Relaxed structures: amorphous SiO2/HfO2 with an oxide layer of 75% Pr and 25% Ta

Each slab has the added oxide between SiO2 below and HfO2 above. Learned potentials melted, quenched and relaxed it. DFT then relaxed only its middle, for up to 12 steps.

A slab (Hf24O110Pr6Si24Ta2), relaxed in r2SCAN:
166
Lattice="10.5 0 0 0 10.5 0 0 0 30" pbc="T T F"
O 2.996 5.014 5.264
O 5.246 6.572 5.604
O 5.366 3.873 5.665
Si 4.455 5.193 5.967
O 0.257 4.085 6.228
O 7.318 8.254 6.199
Si 1.819 4.564 6.331
O 7.016 1.911 6.404
O 10.146 8.079 6.553
Si 5.887 7.631 6.689
O 3.101 0.407 6.785
Si 5.922 2.995 6.925
O 2.465 3.141 6.853
O 4.772 8.794 6.942
O 1.563 6.036 6.995
Si 8.675 8.676 7.037
O 8.685 10.321 7.086
Si 8.118 1.306 7.438
Si 0.922 7.451 7.434
O 2.119 8.527 7.371
Si 3.167 1.871 7.533
O 9.255 2.443 7.548
Si 3.418 9.474 7.518
O 4.248 5.209 7.625
O 4.739 2.2 7.681
Si 10.026 3.853 7.682
O 6.521 4.073 8.016
O 9.201 5.213 8.082
O 6.17 6.789 8.063
Si 5.619 5.339 8.535
O 8.483 7.932 8.463
O 0.644 3.569 8.836
O 7.323 1.287 8.852
O 0.328 7.123 8.927
O 2.486 1.594 8.988
Si 9.276 6.598 8.981
O 3.622 9.763 9.121
Si 1.14 2.24 9.729
O 10.451 1.041 9.842
O 5.307 5.33 10.125
Si 6.967 1.402 10.395
O 5.367 1.043 10.52
O 8.811 6.484 10.514
Si 4.403 10.153 10.495
O 5.58 9.083 10.871
Si 9.71 0.191 11.032
O 7.125 2.901 10.981
O 9.719 9.045 10.968
O 8.109 0.523 11.168
O 1.597 2.705 11.165
Si 9.007 7.708 11.576
Si 5.17 5.539 11.731
O 3.355 10.402 11.652
O 7.583 8.046 12.243
Pr 3.389 2.036 12.342
O 3.765 4.865 12.281
O 5.095 7.043 12.258
Si 5.999 8.383 12.258
O 0.024 0.617 12.365
Si 7.032 3.357 12.542
O 6.445 4.909 12.509
O 9.927 7.035 12.732
O 5.806 2.588 13.283
O 8.383 3.303 13.377
O 2.05 6.813 13.444
Si 2.727 5.298 13.528
O 1.583 4.204 13.573
O 5.728 9.18 13.63
Si 0.544 0.117 13.81
Si 0.569 7.441 13.779
O 0.735 9.036 13.793
O 1.982 0.759 14.195
Pr 10.298 3.264 14.546
O 3.579 2.472 14.635
O 9.962 0.767 14.817
O 3.632 5.399 14.874
Pr 5.258 3.767 15.217
O 0.228 7.042 15.295
Si 5.529 9.144 15.26
O 4.645 10.491 15.592
O 8.9 4.917 15.826
O 4.771 7.859 15.818
Ta 3.098 1.139 15.883
O 7.036 9.232 15.964
Pr 2.594 7.197 16.194
Pr 8.65 7.332 16.506
Pr 8.56 0.448 16.593
O 1.618 2.216 16.606
O 9.547 2.596 16.831
O 6.886 2.69 16.785
O 2.198 10 16.857
O 4.307 2.283 17.031
O 9.905 9.201 17.233
Ta 8.261 3.973 17.279
O 1.639 5.355 17.266
O 6.966 5.492 17.368
Hf 0.69 2.52 18.27
Hf 1.016 9.681 18.391
Hf 5.621 2.314 18.49
O 9.759 4.282 18.647
O 9.674 6.972 18.6
O 1.821 7.724 18.563
O 10.002 0.802 18.662
O 7.234 7.84 18.671
O 4.711 0.448 18.823
O 4.797 4.324 18.763
O 4.694 7.7 18.843
O 7.223 0.683 18.851
Hf 0.857 5.835 18.923
Hf 5.96 6.077 19.032
O 1.919 1.119 19.12
O 7.322 3.45 19.204
Hf 6.047 9.414 19.253
O 1.723 3.773 19.502
Hf 8.671 7.62 20.224
Hf 8.786 0.503 20.264
Hf 3.38 0.563 20.316
Hf 3.464 4.302 20.31
Hf 3.23 7.733 20.257
O 2.182 9.442 20.307
Hf 8.703 4.247 20.415
O 7.427 5.915 20.397
O 2.251 6.005 20.445
O 4.447 2.42 20.635
O 9.944 9.352 20.622
O 7.438 9.387 20.657
O 9.587 2.388 20.795
O 4.726 5.938 20.801
O 9.958 5.87 20.84
O 4.696 9.386 20.828
O 3.471 0.663 22.449
O 8.722 0.663 22.438
O 3.472 4.142 22.447
O 8.723 4.141 22.439
O 3.485 7.652 22.444
O 8.736 7.652 22.434
O 0.752 0.654 22.644
O 6 0.654 22.643
O 0.753 4.147 22.645
O 6.001 4.147 22.643
O 0.763 7.65 22.635
O 6.011 7.651 22.631
Hf 4.884 2.401 22.934
Hf 10.136 2.4 22.928
Hf 4.896 5.9 22.925
Hf 10.149 5.898 22.921
Hf 4.896 9.401 22.927
Hf 10.148 9.401 22.919
Hf 2.226 0.651 24.035
Hf 7.479 0.652 24.027
Hf 2.228 4.147 24.034
Hf 7.479 4.147 24.027
Hf 2.234 7.649 24.028
Hf 7.486 7.65 24.019
O 3.522 2.403 24.416
O 8.773 2.402 24.407
O 3.53 5.899 24.398
O 6.341 5.905 24.448
O 8.78 5.899 24.39
O 3.53 9.403 24.399
O 6.342 9.398 24.449
O 8.781 9.403 24.388
O 1.078 2.4 24.457
O 6.331 2.402 24.456
O 1.089 5.903 24.452
O 1.088 9.397 24.451

A slab (Hf24O110Pr6Si24Ta2), relaxed in r2SCAN:
166
Lattice="10.5 0 0 0 10.5 0 0 0 30" pbc="T T F"
O 10.183 8.895 5.495
O 0.717 1.18 5.718
O 10.373 3.712 5.844
O 9.416 6.224 5.766
O 7.665 4.291 6.116
O 4.187 0.811 6.213
Si 0.645 10.102 6.19
O 5.076 3.48 6.258
Si 9.2 7.764 6.261
O 7.568 8.087 6.315
O 2.205 9.547 6.346
O 2.51 2.918 6.395
Si 9.216 4.729 6.42
Si 0.905 2.618 6.521
O 4.89 8.663 6.668
Si 3.995 2.358 6.787
O 5.842 6.102 6.825
Si 6.223 4.49 6.864
Si 3.746 9.859 6.887
Si 6.169 7.696 7.124
O 10.27 10.38 7.524
O 9.73 7.758 7.796
O 0.59 2.769 8.141
O 9.373 4.705 8.05
O 4.166 2.169 8.407
O 6.368 3.982 8.392
Si 9.988 9.17 8.537
O 3.679 10.112 8.507
O 6.127 0.39 8.689
O 6.428 7.874 8.747
Si 10.389 3.931 9.063
Si 4.596 0.791 9.17
O 0.977 9.071 9.158
O 8.571 9.499 9.214
O 0.963 5.071 9.439
O 8.239 1.645 9.517
Si 7.517 0.196 9.592
Si 5.873 4.297 9.892
O 5.801 5.866 10.141
Si 6.7 7.18 10.182
O 4.398 3.788 10.339
O 9.696 3.499 10.432
O 8.272 6.793 10.411
Si 8.331 2.72 10.733
Si 1.26 8.517 10.673
O 4.481 0.823 10.775
O 6.995 3.617 10.831
O 1.959 7.049 10.758
Si 1.224 5.604 10.934
O 7.266 10.437 11.183
O 10.246 8.408 11.273
O 6.273 7.986 11.535
O 2.039 4.393 11.616
Si 9.328 7.119 11.595
O 2.049 9.524 11.638
Si 3.585 3.962 11.728
O 10.351 5.881 11.779
O 8.441 2.026 12.177
Si 4.466 1.154 12.364
O 4.209 5.206 12.507
Si 7.542 0.745 12.577
O 3.721 2.576 12.55
O 8.511 7.599 12.919
O 5.976 1.154 13.014
Si 6.849 7.633 13.034
Si 2.137 9.861 13.233
O 3.684 0.081 13.307
O 6.513 6.09 13.366
O 8.207 0.064 13.849
O 1.131 0.452 13.847
Si 5.093 5.441 13.806
O 6.38 8.503 14.267
O 5.576 4.043 14.449
O 2.172 8.701 14.359
O 4.348 6.432 14.827
Pr 9.586 8.869 15.048
O 9.516 3.923 15.153
O 0.238 6.773 15.163
Pr 6.114 0.042 15.416
Pr 2.574 0.464 15.833
O 8.372 7.024 15.842
O 7.196 2.086 15.928
O 4.524 1.907 15.953
Ta 9.587 5.482 16.093
Pr 2.365 6.854 16.056
Pr 9.375 1.776 16.202
Ta 5.736 3.307 16.195
Pr 6.203 6.819 16.373
O 4.24 9.484 16.49
O 8.023 9.93 16.545
O 0.5 10.211 16.562
O 7.461 4.721 16.671
O 0.881 4.972 16.746
O 4.545 4.754 16.795
O 9.55 3.239 18.224
O 2.36 8.416 18.16
O 6.1 8.386 18.216
O 5.995 0.421 18.349
O 2.578 0.493 18.318
O 5.977 3.182 18.278
O 9.426 5.774 18.253
O 9.555 8.513 18.34
O 9.46 0.614 18.439
O 2.529 3.261 18.41
O 2.599 5.814 18.452
Hf 4.291 9.668 18.532
O 6.041 5.759 18.613
Hf 0.717 9.718 18.607
Hf 7.817 9.706 18.592
Hf 0.859 4.439 18.694
Hf 7.746 4.466 18.709
Hf 4.222 4.475 18.795
Hf 2.539 1.822 19.911
Hf 6.001 1.763 19.9
Hf 9.524 7.13 19.891
Hf 2.485 7.168 19.928
Hf 9.512 1.899 19.959
Hf 6.039 7.175 19.989
O 4.25 8.246 19.998
O 7.739 2.962 20.093
O 7.788 8.246 20.123
O 4.304 2.945 20.182
O 0.758 2.957 20.157
O 0.762 8.254 20.159
O 0.793 0.443 20.313
O 4.265 0.425 20.323
O 7.738 0.44 20.35
O 0.733 5.717 20.309
O 4.242 5.743 20.428
O 7.865 5.709 20.375
O 2.519 1.598 22.039
O 6.019 1.595 22.039
O 9.525 1.6 22.04
O 2.518 6.848 22.037
O 6.022 6.844 22.035
O 9.53 6.85 22.038
O 2.516 4.32 22.235
O 6.018 4.318 22.232
O 9.52 4.321 22.232
O 2.521 9.571 22.238
O 6.019 9.568 22.233
O 9.521 9.571 22.237
Hf 0.77 0.186 22.525
Hf 4.269 0.184 22.524
Hf 7.769 0.182 22.524
Hf 0.768 5.437 22.521
Hf 4.267 5.432 22.517
Hf 7.768 5.433 22.52
Hf 2.515 2.848 23.624
Hf 6.016 2.846 23.624
Hf 9.519 2.849 23.624
Hf 2.52 8.096 23.624
Hf 6.019 8.094 23.622
Hf 9.522 8.098 23.626
O 0.769 1.556 23.997
O 4.267 1.551 23.997
O 7.765 1.551 23.995
O 4.268 3.992 24.045
O 7.767 3.993 24.046
O 0.769 6.804 23.998
O 4.271 6.799 23.991
O 7.77 6.801 23.991
O 4.271 9.241 24.049
O 7.768 9.243 24.05
O 0.765 3.998 24.05
O 0.771 9.246 24.054

A slab (Hf24O110Pr6Si24Ta2), relaxed in r2SCAN:
166
Lattice="10.5 0 0 0 10.5 0 0 0 29" pbc="T T F"
O 1.71 0.561 5.125
O 2.025 3.406 5.253
O 2.77 6.049 5.515
O 9.518 6.581 5.505
O 8.828 3.955 5.564
O 4.935 7.755 5.628
O 2.35 8.626 5.633
O 10.242 9.147 5.599
Si 1.447 2 5.846
O 10.325 1.927 5.969
Si 1.227 9.735 5.968
O 7.623 1.511 6.074
Si 3.375 7.465 6.083
Si 2.111 4.739 6.229
O 7.717 8.217 6.179
Si 8.882 2.516 6.341
Si 9.522 5.212 6.348
Si 9.323 7.994 6.287
Si 6.15 8.318 6.599
O 0.576 4.932 6.727
O 5.924 9.937 6.692
Si 6.875 0.625 7.24
O 2.175 1.933 7.303
O 3.033 4.495 7.524
O 1.116 10.161 7.558
O 8.635 5.38 7.715
O 3.365 7.484 7.709
O 9.944 7.774 7.793
O 8.842 2.826 7.938
O 5.944 7.46 7.979
O 8.086 10.448 8.085
O 5.98 1.523 8.232
Si 1.67 0.915 8.456
Si 8.258 4.146 8.69
Si 4.543 7.228 8.798
O 6.67 3.954 8.914
Si 3.389 4.415 9.074
O 2.965 0.387 9.266
Si 5.78 2.661 9.329
O 4.254 3.091 9.353
O 4.321 5.701 9.353
Si 9.766 7.831 9.441
O 0.813 1.827 9.461
Si 8.391 0.002 9.719
O 9.517 9.4 9.876
O 2.095 4.152 10.045
O 0.809 7.649 10.004
O 8.661 6.892 10.114
O 8.948 4.071 10.15
O 4.49 8.044 10.209
O 8.919 1.401 10.392
Si 1.498 2.751 10.622
O 7.036 10.188 10.575
O 6.243 2.189 10.795
Si 3.097 0.394 10.882
Si 9.194 2.776 11.19
O 4.611 0.281 11.337
O 2.565 1.848 11.421
Si 1.377 8.268 11.385
O 2.126 9.72 11.381
Si 6.15 0.711 11.502
O 0.268 3.045 11.636
Pr 7.55 5.497 11.691
Si 4.167 7.581 11.781
O 2.556 7.256 11.895
O 4.957 6.193 12.138
O 0.101 8.471 12.346
O 8.313 3.152 12.43
O 4.613 8.645 12.895
O 6.641 0.685 13.039
O 6.211 4.201 13.24
O 9.414 5.834 13.163
O 7.073 6.741 13.754
Si 10.482 8.866 13.918
Ta 4.954 5.374 14.016
Pr 0.704 4.447 14.066
O 3.304 4.467 14.059
O 10.412 10.487 14.083
Pr 6.448 9.039 14.181
Si 8.607 6.633 14.308
O 8.997 8.252 14.402
Pr 7.224 2.588 14.555
O 1.152 8.105 14.659
O 9.678 2.794 14.786
O 1.719 2.467 15.075
O 4.759 6.909 15.159
Ta 0.108 1.292 15.508
O 4.948 1.834 15.545
Pr 3.091 8.598 15.646
O 5.416 4.368 15.653
O 8.712 5.831 15.688
Hf 3.496 3.167 15.782
O 5.196 9.754 15.853
O 1.25 5.301 15.998
O 1.653 0.069 16.121
O 8.772 0.708 16.095
Hf 5.123 0.669 17.246
O 3.3 4.39 17.423
O 0.282 1.996 17.491
Pr 5.264 5.872 17.454
O 7.151 7.383 17.515
O 3.348 1.871 17.577
O 6.819 1.968 17.572
O 3.081 7.145 17.575
Hf 8.744 6.069 17.678
O 10.485 7.23 17.715
Hf 1.514 5.694 17.856
O 3.622 9.822 18.009
O 10.322 10.094 18.009
Hf 1.741 0.425 18.09
Hf 8.441 0.537 18.075
O 7.366 4.688 18.191
O 6.621 10.034 18.188
O 10.103 4.682 18.256
Hf 0.096 3.056 19.218
Hf 6.705 3.124 19.229
Hf 3.461 3.178 19.21
Hf 7.019 8.36 19.25
O 5.08 4.343 19.347
Hf 3.239 8.25 19.273
Hf 10.373 8.499 19.275
O 1.748 4.266 19.404
O 8.672 2.049 19.559
O 5.152 7.438 19.598
O 1.657 9.508 19.562
O 8.609 9.589 19.603
O 1.699 1.759 19.719
O 5.102 1.773 19.668
O 1.645 6.994 19.738
O 8.65 7.024 19.671
O 3.398 2.966 21.37
O 6.898 2.973 21.375
O 10.392 2.97 21.364
O 3.407 8.214 21.365
O 6.913 8.221 21.369
O 10.397 8.216 21.36
O 3.405 0.439 21.557
O 6.903 0.443 21.564
O 10.4 0.442 21.554
O 3.403 5.687 21.566
O 6.902 5.693 21.572
O 10.402 5.687 21.561
Hf 1.651 1.554 21.843
Hf 8.651 1.561 21.849
Hf 1.652 6.8 21.847
Hf 5.153 1.557 21.855
Hf 5.153 6.805 21.854
Hf 8.655 6.809 21.851
Hf 3.405 9.468 22.948
Hf 10.403 9.47 22.944
Hf 3.399 4.216 22.957
Hf 6.9 4.223 22.962
Hf 10.399 4.217 22.953
Hf 6.908 9.471 22.954
O 1.644 2.92 23.318
O 5.146 2.923 23.331
O 8.651 2.928 23.327
O 1.653 8.173 23.313
O 5.158 8.174 23.324
O 8.663 8.177 23.326
O 1.654 0.114 23.368
O 5.153 0.114 23.378
O 8.656 0.121 23.375
O 1.65 5.364 23.381
O 5.147 5.366 23.386
O 8.652 5.371 23.382

A slab (Hf24O110Pr6Si24Ta2), relaxed in r2SCAN:
166
Lattice="10.5 0 0 0 10.5 0 0 0 30" pbc="T T F"
O 8.546 9.016 5.467
O 9.991 1.163 5.664
O 8.214 6.169 5.697
O 1.482 3.083 6.092
O 9.409 3.753 6.109
Si 7.879 7.685 6.23
Si 9.007 10.452 6.218
O 6.736 4.058 6.293
O 7.59 0.715 6.435
O 2.165 5.665 6.376
O 6.249 7.796 6.386
Si 10.462 2.546 6.453
Si 8.198 4.75 6.54
O 4.088 3.887 6.713
O 3.49 7.952 6.679
Si 2.477 4.132 6.86
O 5.176 10.099 6.902
Si 4.969 8.501 7.124
Si 5.566 3.624 7.341
Si 2.273 7.023 7.274
O 0.841 7.789 7.323
Si 6.334 0.602 7.454
O 9.816 9.944 7.544
O 5.664 2.043 7.654
O 8.616 7.689 7.668
O 10.492 2.224 8.036
Si 10.016 8.405 8.044
O 8.33 4.993 8.156
O 2.137 4.033 8.445
O 5.89 4.426 8.74
O 4.992 8.235 8.713
O 6.987 0.029 8.819
O 2.608 6.528 8.799
Si 7.31 4.896 9.42
O 1.449 1.132 9.568
Si 0.049 1.929 9.569
Si 2.33 5.123 9.601
O 10.385 8.424 9.598
O 9.296 0.987 9.816
Si 7.91 0.274 10.158
O 7.252 6.27 10.176
Si 4.462 8.677 10.233
O 3.279 9.825 10.189
O 7.639 3.599 10.406
O 1.059 5.486 10.573
O 10.494 3.124 10.675
O 3.256 4.309 10.723
Si 2.155 0.333 10.752
O 5.149 2.481 11.074
O 3.918 7.375 11.058
Si 10.158 9.037 11.063
O 8.566 9.526 11.088
O 7.159 1.202 11.223
O 5.705 9.194 11.163
Si 6.701 2.873 11.536
O 0.899 10.04 11.465
O 2.788 1.561 11.634
Si 3.68 2.919 11.566
Si 0.259 4.422 11.598
Pr 6.247 6.968 12.01
O 10.394 7.814 12.09
O 9.504 5.319 12.183
O 6.186 4.436 12.288
Pr 2.447 6.377 12.651
O 1.194 4.23 12.882
O 3.842 3.423 13.11
Si 9.65 6.726 13.056
O 7.121 2.45 13.162
Pr 6.365 10.468 13.241
O 4.545 5.947 13.402
Si 5.047 4.44 13.466
O 8.196 7.235 13.467
O 5.53 8.431 14.03
O 0.308 6.578 14.222
O 2.925 7.778 14.488
O 4.94 0.828 14.78
Ta 7.537 3.31 14.845
O 10.21 10.338 14.82
O 9.224 2.386 14.911
O 5.661 4.105 14.926
Si 4.421 8.047 15.133
O 8.377 4.923 15.171
O 7.627 9.816 15.208
Pr 0.267 4.202 15.295
O 2.257 0.831 15.543
O 2.455 5.307 15.645
Pr 7.471 7.468 15.779
Si 0.892 0.036 15.851
O 5.133 6.867 16.017
Hf 1.635 7.1 15.995
Hf 8.693 0.711 16.061
O 7.075 2.074 16.186
O 4.064 9.211 16.194
Ta 4.028 0.649 16.345
O 1.141 9.059 16.57
O 0.127 6.138 16.805
Pr 4.341 4.805 16.924
O 0.107 0.937 16.994
O 4.556 2.438 17.023
O 0.123 3.628 17.611
O 7.79 7.297 17.931
O 5.097 0.186 18.014
O 7.944 0.588 18.012
O 2.396 7.092 18.039
O 2.486 0.336 18.295
Hf 6.248 1.892 18.259
O 6.972 3.748 18.305
O 2.409 3.845 18.32
Hf 0.814 5.397 18.582
Hf 0.859 2.014 18.667
Hf 1.13 9.03 18.68
O 10.423 7.589 19.165
O 4.503 5.389 19.292
O 0.029 10.472 19.379
O 9.665 5.246 19.61
Hf 3.872 0.061 19.743
O 9.723 2.309 19.741
Hf 8.478 7.156 19.704
O 4.703 2.05 19.765
Hf 8.256 3.844 19.826
O 4.716 8.739 19.799
Hf 8.659 0.365 19.894
Hf 3.602 7.134 19.855
Hf 3.524 3.679 19.957
O 7.272 1.913 20.271
O 2.076 2.143 20.338
O 2.087 5.543 20.335
O 2.28 8.953 20.288
O 7.821 9.048 20.295
O 7.31 5.571 20.411
O 3.331 0.262 21.979
O 8.583 0.264 21.988
O 3.33 3.766 21.981
O 8.58 3.767 21.988
O 3.332 7.264 21.979
O 8.583 7.263 21.986
O 0.804 0.269 22.179
O 6.056 0.271 22.178
O 0.802 3.768 22.176
O 6.055 3.77 22.179
O 0.805 7.268 22.178
O 6.056 7.27 22.18
Hf 1.918 2.02 22.463
Hf 7.17 2.02 22.471
Hf 1.919 5.518 22.464
Hf 7.17 5.519 22.473
Hf 1.92 9.018 22.464
Hf 7.171 9.02 22.471
Hf 4.583 0.268 23.564
Hf 9.835 0.268 23.571
Hf 4.583 3.768 23.565
Hf 9.835 3.768 23.57
Hf 4.583 7.268 23.566
Hf 9.835 7.268 23.57
O 3.288 2.017 23.934
O 8.54 2.02 23.944
O 3.29 5.52 23.936
O 8.54 5.52 23.946
O 3.29 9.016 23.937
O 8.541 9.016 23.945
O 0.481 2.019 23.992
O 5.729 2.019 23.992
O 0.483 5.517 23.99
O 5.73 5.518 23.993
O 0.482 9.02 23.991
O 5.73 9.021 23.992

A slab (Hf24O110Pr6Si24Ta2), relaxed in r2SCAN:
166
Lattice="10.5 0 0 0 10.5 0 0 0 30" pbc="T T F"
O 1.194 2.421 5.427
O 9.444 0.815 5.787
O 1.853 4.984 5.81
O 3.773 2.955 5.853
O 1.628 7.661 5.905
Si 2.246 3.444 6.145
O 3.962 6.274 6.131
O 5.391 8.342 6.061
O 7.312 9.922 6.086
O 5.031 0.62 6.201
Si 0.433 1.247 6.249
O 1.341 10.381 6.206
O 9.752 8.802 6.376
Si 2.404 6.354 6.5
O 6.418 5.698 6.632
Si 0.856 8.887 6.644
Si 8.786 10.09 6.639
Si 5.823 9.786 6.675
Si 4.861 2.137 6.76
O 6.269 3.005 6.771
Si 5.295 6.881 6.775
Si 6.443 4.4 7.624
O 2.088 3.343 7.744
O 0.125 1.775 7.753
O 2.34 6.485 8.129
O 1.108 8.76 8.241
O 4.353 1.982 8.311
O 5.719 9.681 8.303
O 8.699 10.322 8.254
O 5.27 7.155 8.377
O 5.158 4.375 8.62
Si 0.986 2.712 8.733
O 7.704 4.504 8.655
Si 1.553 7.498 9.143
Si 5.941 8.342 9.232
O 0.121 3.906 9.38
O 7.537 8.225 9.423
Si 4.653 2.96 9.576
O 0.267 6.633 9.621
O 1.904 1.851 9.723
Si 8.329 9.654 9.665
Si 0.162 5.19 10.313
Si 7.713 4.637 10.361
O 7.376 0.194 10.495
O 5.157 1.618 10.506
O 2.34 8.014 10.469
O 5.247 9.08 10.509
O 9.562 9.241 10.608
O 3.814 3.797 10.734
Si 5.777 0.142 10.861
O 9.2 5.057 10.94
O 6.893 5.882 11.14
Si 1.406 1.385 11.177
O 10.339 1.505 11.243
O 7.262 3.311 11.156
O 1.446 4.993 11.258
O 2.01 10.451 11.493
Si 2.039 8.874 11.827
Si 2.606 4.041 11.851
O 2.103 2.49 12.185
Si 9.559 8.827 12.183
O 5.628 10.448 12.443
O 8.618 7.539 12.522
O 0.609 8.411 12.458
Si 7.474 6.381 12.639
Pr 8.783 2.192 12.654
O 3.161 8.772 12.977
O 9.045 10.096 13.039
O 3.101 4.719 13.204
O 8.189 5.047 13.416
Pr 5.427 4.234 13.567
O 6.209 6.652 13.578
O 0.13 3.791 13.714
Si 6.159 10.186 13.906
O 7.058 1.044 14.223
O 4.279 2.416 14.248
O 7.125 9.066 14.572
Si 3.298 9.247 14.552
Pr 1.997 2.229 14.699
O 9.871 1.334 14.783
Ta 9.671 4.976 14.758
O 4.786 10.029 14.81
Ta 8.754 10.388 15.104
O 2.183 10.28 15.154
O 4.606 5.31 15.358
O 3.417 7.841 15.401
O 0.412 6.311 15.474
Hf 2.708 5.79 15.581
O 9.79 9.006 15.768
Pr 5.853 7.173 15.939
O 6.762 3.609 15.973
O 8.15 6.255 16.034
Pr 5.481 1.779 16.09
O 9.438 3.894 16.183
O 2.025 4.008 16.247
O 7.771 0.302 16.707
O 3.13 1.782 16.797
Hf 9.61 7.375 16.941
Hf 7.853 4.45 17.409
O 3.2 6.251 17.39
Pr 2.061 10.331 17.645
O 6.224 5.441 18.041
O 0.61 1.683 18.079
Hf 2.228 3.063 18.128
O 0.657 8.213 18.133
O 5.824 8.701 18.052
O 6.009 1.369 18.342
O 8.593 8.524 18.339
O 9.212 5.883 18.358
Hf 7.162 10.156 18.507
O 1.317 4.987 18.664
Hf 2.181 6.901 18.895
O 3.132 8.76 18.967
O 8.918 3.37 19.097
O 3.931 3.666 19.062
O 3.035 1.296 19.276
Hf 10.022 1.688 19.74
Hf 5.211 5.129 19.737
O 8.7 0.101 19.775
Hf 4.814 1.811 19.844
Hf 10.207 4.924 19.794
Hf 4.878 8.383 19.847
Hf 9.994 8.805 19.828
O 3.72 6.552 20.065
O 0.699 10.319 20.196
O 0.785 3.206 20.347
O 0.53 6.908 20.334
O 5.825 10.244 20.28
O 6.083 3.407 20.389
O 6.194 6.892 20.369
O 4.828 1.59 21.969
O 10.078 1.591 21.968
O 4.827 5.093 21.968
O 10.077 5.093 21.966
O 4.827 8.59 21.967
O 10.077 8.593 21.966
O 2.106 1.584 22.164
O 7.355 1.585 22.165
O 2.105 5.083 22.163
O 7.356 5.083 22.166
O 2.105 8.584 22.163
O 7.355 8.584 22.163
Hf 0.993 6.834 22.45
Hf 0.993 3.334 22.452
Hf 6.243 3.335 22.453
Hf 6.243 6.834 22.452
Hf 0.992 10.334 22.452
Hf 6.242 10.333 22.451
Hf 3.578 1.583 23.554
Hf 8.829 1.585 23.553
Hf 3.578 5.083 23.553
Hf 8.829 5.084 23.552
Hf 3.578 8.582 23.552
Hf 8.828 8.584 23.552
O 4.873 3.338 23.925
O 10.124 3.339 23.922
O 4.873 6.838 23.925
O 10.124 6.839 23.923
O 4.874 10.336 23.924
O 10.124 10.339 23.925
O 2.432 3.333 23.978
O 7.683 3.334 23.98
O 2.433 6.832 23.976
O 7.684 6.834 23.977
O 2.433 10.333 23.978
O 7.683 10.334 23.976
